Relaxed surfaces of Sr2Sb2O5 (P21/m)

Miller indices refer to the conventional cell with roughly a = 7.6 Å, b = 6.0 Å, c = 7.2 Å, beta = 105.2°. A slab's termination, or an adsorbate's site, needn't be the most stable one. Unless it was free, the lattice is the bulk crystal's, which may come from another functional.

A (001) slab (20 O, 8 Sb and 8 Sr atoms), relaxed in r2SCAN:
36
Lattice="6.0922 0 0 0 7.6336 0 0 0 28.9347" pbc="T T F"
O 1.523 1.869 7.899
Sb 1.523 7.573 8.242
Sb 1.523 3.769 8.363
O 0.096 7.52 9.565
O 2.95 7.52 9.565
O 0.093 3.751 9.678
O 2.953 3.751 9.678
Sr 4.569 1.814 9.986
Sr 4.569 5.647 10.067
Sr 1.523 7.546 11.729
Sr 1.523 3.729 11.888
O 3.158 1.77 12.161
O 5.98 1.77 12.161
O 3.156 5.689 12.206
O 5.982 5.689 12.206
Sb 4.569 1.826 13.483
Sb 4.569 5.658 13.529
O 4.569 7.567 14.158
O 1.523 3.761 14.776
Sb 1.523 5.67 15.405
Sb 1.523 1.869 15.451
O 0.11 5.639 16.729
O 2.936 5.639 16.729
O 0.112 1.924 16.774
O 2.934 1.924 16.774
Sr 4.569 7.599 17.047
Sr 4.569 3.783 17.205
Sr 1.523 1.88 18.949
Sr 1.523 5.681 18.867
O 3.139 7.577 19.256
O 5.999 7.577 19.256
O 3.142 3.808 19.37
O 5.996 3.808 19.37
Sb 4.569 7.559 20.571
Sb 4.569 3.755 20.692
O 4.569 1.826 21.036
